Relaxed structures from a DFT study of the gas-phase silylation WO2Cl2 + Si2H6 → WO2(SiH3)Cl + SiH3Cl

They can include metastable forms and fragments. Learned potentials proposed many of the starting structures.

A free molecule (1 Cl, 3 H, 2 O, 1 Si and 1 W atoms, singlet), relaxed in ωB97X-D3(BJ):
8
pbc="F F F"
W 0.521 0.872 -0.783
Cl -0.976 2.522 -1.174
O 1.913 1.297 0.082
O 0.953 -0.092 -2.106
Si -0.458 -0.905 0.776
H -1.678 -1.469 0.142
H 0.546 -1.971 1.001
H -0.822 -0.256 2.062
